Relaxed structures: P63mc CdS(10-10) on F-43m GaAs(111)A

2 cells of CdS(10-10) on 4 of GaAs(111)A, with [1-213] along [10-1]; the film is strained by +2.4% and −3.7% in the plane and +1.1% along its normal. The learned potential PET-MAD placed the film on the substrate, for up to three pairs of terminations. DFT then relaxed up to 6 Å on each side of the interface, with the rest of the substrate held and the rest of the film rigid, and the same atoms of each slab alone.

The interface (28 As, 24 Cd, 28 Ga and 24 S atoms), relaxed in r2SCAN+rVV10:
104
Lattice="7.9899 0 0 3.9949 6.9194 0 0 0 57.6" pbc="T T F"
Ga 7.988 0.003 7.282
As 3.997 2.302 8.147
As 7.989 2.205 8.572
As 5.909 5.815 8.561
As 10.079 5.814 8.567
Ga 3.997 0.145 9.229
Ga 2.13 3.381 9.224
Ga 5.86 3.387 9.228
Ga 4.004 6.919 9.79
As 5.996 3.461 11.757
As 9.984 3.462 11.754
As 7.991 6.913 11.756
As 3.994 6.918 12.092
Ga 1.998 1.153 12.646
Ga 5.992 1.153 12.646
Ga 3.995 4.613 12.646
Ga 7.99 4.613 12.646
As 1.998 1.153 15.092
As 5.992 1.153 15.092
As 3.995 4.613 15.092
As 7.99 4.613 15.092
Ga 3.995 2.307 15.907
Ga 7.99 2.307 15.907
Ga 5.992 5.766 15.907
Ga 9.987 5.766 15.907
As 3.995 2.307 18.354
As 7.99 2.307 18.354
As 5.992 5.766 18.354
As 9.987 5.766 18.354
Ga 0 0 19.169
Ga 3.995 0 19.169
Ga 1.998 3.46 19.169
Ga 5.992 3.46 19.169
As 0 0 21.616
As 3.995 0 21.616
As 1.998 3.46 21.616
As 5.992 3.46 21.616
Ga 1.998 1.153 22.431
Ga 5.992 1.153 22.431
Ga 3.995 4.613 22.431
Ga 7.99 4.613 22.431
As 5.991 1.134 24.851
As 1.994 1.155 24.89
As 3.975 4.624 24.851
As 7.976 4.609 24.925
Ga 4.014 2.319 25.63
Ga 7.968 2.271 25.723
Ga 5.947 5.77 25.723
Ga 9.991 5.771 25.737
As 4.073 2.351 28.053
As 10.327 5.961 28.119
As 8.113 2.149 28.259
Ga 6.207 3.576 28.259
As 5.926 5.939 28.259
Ga 10.015 3.639 28.677
Ga 8.162 6.855 28.678
Cd 6.813 1.464 30.599
Cd 4.662 5.182 30.589
S 4.54 0.294 30.974
S 2.521 3.788 30.974
S 6.385 3.696 31.873
S 0.504 0.296 32.071
Cd 2.689 1.555 32.099
Cd 8.558 4.944 32.068
Cd 5.684 3.283 34.307
S 3.478 2.019 34.442
S 9.409 5.443 34.399
Cd 11.607 6.702 34.396
S 7.416 1.977 35.646
Cd 9.623 3.263 35.623
S 5.419 5.436 35.646
Cd 7.626 6.722 35.623
S 4.418 0.249 37.991
Cd 6.63 1.53 38.014
S 2.42 3.709 37.991
Cd 4.633 4.99 38.014
S 0.425 0.247 39.279
Cd 2.632 1.533 39.256
S 6.418 3.706 39.279
Cd 8.625 4.992 39.256
S 3.419 1.979 41.624
Cd 5.631 3.26 41.647
S 9.411 5.439 41.624
Cd 11.624 6.72 41.647
S 7.416 1.977 42.912
Cd 9.623 3.263 42.889
S 5.419 5.436 42.912
Cd 7.626 6.722 42.889
S 4.418 0.249 45.257
Cd 6.63 1.53 45.28
S 2.42 3.709 45.257
Cd 4.633 4.99 45.28
Cd 2.579 1.494 46.444
Cd 8.571 4.954 46.444
S 0.381 0.227 46.583
S 6.373 3.687 46.583
S 3.343 1.928 48.844
S 9.336 5.388 48.844
Cd 5.585 3.229 49.014
Cd 11.578 6.689 49.014
Cd 9.183 2.992 49.524
Cd 7.185 6.452 49.524
S 7.219 1.867 50.321
S 5.222 5.326 50.321

The strained slab of P63mc CdS(10-10) alone (24 Cd and 24 S atoms), relaxed in r2SCAN+rVV10:
48
Lattice="7.9899 0 0 3.9949 6.9194 0 0 0 33.6" pbc="T T F"
S 4.238 0.146 6.933
S 2.241 3.606 6.933
Cd 6.199 1.284 7.721
Cd 4.201 4.742 7.722
Cd 2.604 1.508 8.236
Cd 8.597 4.968 8.236
S 0.356 0.217 8.405
S 6.349 3.676 8.405
S 3.385 1.966 10.672
S 9.377 5.426 10.673
Cd 5.587 3.228 10.803
Cd 11.579 6.686 10.803
S 7.424 1.982 11.993
Cd 9.631 3.268 11.969
S 5.427 5.442 11.993
Cd 7.634 6.728 11.969
S 4.425 0.255 14.337
S 2.428 3.715 14.337
Cd 6.638 1.536 14.361
Cd 4.641 4.995 14.361
S 0.433 0.253 15.626
Cd 2.64 1.538 15.602
S 6.426 3.712 15.626
Cd 8.633 4.998 15.602
S 3.427 1.985 17.97
Cd 5.639 3.266 17.994
S 9.419 5.444 17.97
Cd 11.632 6.725 17.994
Cd 9.631 3.268 19.235
Cd 7.634 6.728 19.235
S 7.424 1.982 19.259
S 5.427 5.442 19.259
S 4.425 0.255 21.603
Cd 6.638 1.536 21.627
S 2.428 3.715 21.603
Cd 4.641 4.995 21.627
Cd 2.586 1.5 22.791
Cd 8.579 4.96 22.791
S 0.389 0.233 22.93
S 6.381 3.693 22.93
S 3.351 1.934 25.191
S 9.344 5.394 25.191
Cd 5.593 3.235 25.361
Cd 11.585 6.694 25.361
Cd 9.191 2.998 25.871
Cd 7.193 6.457 25.871
S 7.227 1.872 26.668
S 5.23 5.332 26.668

The interface (28 As, 24 Cd, 28 Ga and 24 S atoms), relaxed in r2SCAN+rVV10:
104
Lattice="7.9899 0 0 3.9949 6.9194 0 0 0 57.6" pbc="T T F"
As 4.051 2.331 7.132
As 7.944 2.33 7.134
As 5.997 5.704 7.129
Ga 0.418 0.232 8.231
Ga 3.59 0.231 8.228
Ga 2.004 2.982 8.228
Ga 5.997 3.459 8.209
As 9.989 3.481 10.638
As 8.008 6.909 10.641
As 11.969 6.908 10.641
As 5.994 3.458 10.663
Ga 1.998 1.155 11.465
Ga 5.993 1.17 11.461
Ga 4.011 4.605 11.462
Ga 7.975 4.605 11.461
As 1.998 1.153 13.919
As 5.992 1.153 13.919
As 3.995 4.613 13.919
As 7.99 4.613 13.919
Ga 3.995 2.307 14.734
Ga 7.99 2.307 14.734
Ga 5.992 5.766 14.734
Ga 9.987 5.766 14.734
As 3.995 2.307 17.181
As 7.99 2.307 17.181
As 5.992 5.766 17.181
As 9.987 5.766 17.181
Ga 0 0 17.996
Ga 3.995 0 17.996
Ga 1.998 3.46 17.996
Ga 5.992 3.46 17.996
As 0 0 20.443
As 3.995 0 20.443
As 1.998 3.46 20.443
As 5.992 3.46 20.443
Ga 1.998 1.153 21.258
Ga 5.992 1.153 21.258
Ga 3.995 4.613 21.258
Ga 7.99 4.613 21.258
As 1.998 1.153 23.705
As 5.992 1.153 23.705
As 3.995 4.613 23.705
As 7.99 4.613 23.705
Ga 7.979 2.313 24.339
Ga 3.995 2.309 24.555
Ga 5.991 5.767 24.559
Ga 10.011 5.753 24.634
As 7.845 2.389 26.71
As 3.91 2.166 27.037
As 6.073 5.918 27.043
As 10.077 5.715 27.146
Ga 5.838 3.555 27.324
Ga 8.061 0.18 27.833
Ga 9.87 3.307 27.815
Ga 8.139 6.838 28.162
As 8.659 1.926 29.575
S 4.312 4.43 30.643
Cd 8.216 6.803 30.721
Cd 6.511 3.165 31.049
S 1.948 1.181 31.3
S 6.06 0.939 32.181
Cd 2.521 3.519 32.185
S 8.214 4.672 32.175
Cd 4.205 6.438 32.186
S 3.168 2.794 34.532
Cd 7.372 4.979 34.547
S 5.15 6.223 34.533
Cd 5.365 1.51 34.551
Cd 1.372 1.503 35.787
S 7.155 2.789 35.81
Cd 3.37 4.963 35.787
S 9.153 6.249 35.81
S 2.159 1.057 38.154
Cd 6.369 3.236 38.178
S 4.156 4.517 38.154
Cd 8.366 6.696 38.178
S 6.156 1.06 39.443
Cd 2.371 3.233 39.42
S 8.154 4.519 39.443
Cd 4.369 6.693 39.42
Cd 5.37 1.506 41.811
S 3.158 2.787 41.788
Cd 7.368 4.966 41.811
S 5.155 6.247 41.788
Cd 1.372 1.503 43.053
S 7.155 2.789 43.076
Cd 3.37 4.963 43.053
S 9.153 6.249 43.076
S 2.159 1.057 45.42
Cd 6.369 3.236 45.444
S 4.156 4.517 45.42
Cd 8.366 6.696 45.444
Cd 2.317 3.271 46.608
Cd 4.315 6.731 46.608
S 6.112 1.079 46.747
S 8.11 4.539 46.747
S 3.082 2.838 49.008
S 5.08 6.298 49.008
Cd 5.324 1.537 49.178
Cd 7.321 4.997 49.178
Cd 8.921 1.774 49.688
Cd 10.919 5.234 49.688
S 6.958 2.899 50.485
S 8.956 6.359 50.485
